Relaxed point defects in AgInTe2 (I-42d)

Each is one defect in a periodic cell, named by the atoms that it adds and removes. Nearby atoms may have rearranged, and its site needn't be the most stable one. Unless it was free, the lattice is the bulk crystal's, which may come from another functional.

One interstitial In atom (Ag12In13Te24, charge +3), relaxed in r2SCAN+rVV10:
49
Lattice="3.2382 -9.7147 -6.3783 3.2382 9.7147 -6.3783 9.7147 -3.2382 6.3783" pbc="T T T"
Ag 6.568 -3.169 -9.591
Ag 6.441 3.245 -9.531
Te 4.841 -4.875 -7.982
Te 8.063 -1.574 -7.985
Te 4.808 1.7 -7.937
In 6.549 -6.515 -6.362
Ag 3.247 -3.204 -6.379
Ag 9.646 -3.171 -6.365
In 6.456 0.049 -6.341
In 12.881 0.043 -6.321
Te 4.955 4.923 -4.888
Te 4.818 -8.043 -4.763
Te 8.212 -4.906 -4.803
Te 14.577 -4.819 -4.847
Te 4.904 -1.682 -4.803
Te 11.279 -1.633 -4.76
Te 8.178 1.636 -4.804
In 6.484 -9.691 -3.229
Ag 9.778 -6.563 -3.233
In 6.568 -3.285 -3.205
Ag 3.371 -0.051 -3.213
Ag 9.69 -0.018 -3.184
In 6.461 3.178 -3.238
In 12.902 -3.216 -3.128
Te 7.92 5.11 -1.811
Te 8.121 -8.059 -1.637
Te 4.896 -4.898 -1.643
Te 11.334 -4.934 -1.613
Te 8.11 -1.591 -1.585
Te 1.641 -1.529 -1.646
Te 4.922 1.558 -1.583
Te 11.264 1.712 -1.641
Te 11.172 -11.523 -1.442
In 9.562 3.569 -0.278
In 3.382 -3.111 -0.147
Ag 6.5 -6.474 -0.049
In 9.696 -3.287 -0.048
Ag 0.104 0.006 0.027
Ag 12.885 -0.01 0.019
Ag 6.673 0.122 0.03
Te 4.946 -1.494 1.516
Te 11.415 -8.114 1.558
Te 8.077 -4.885 1.575
Te 8.353 1.669 1.599
In 11.431 1.682 1.604
Te 11.348 -1.684 1.67
Ag 6.496 -3.177 3.023
In 9.813 -6.445 3.123
In 9.611 -0.277 3.437
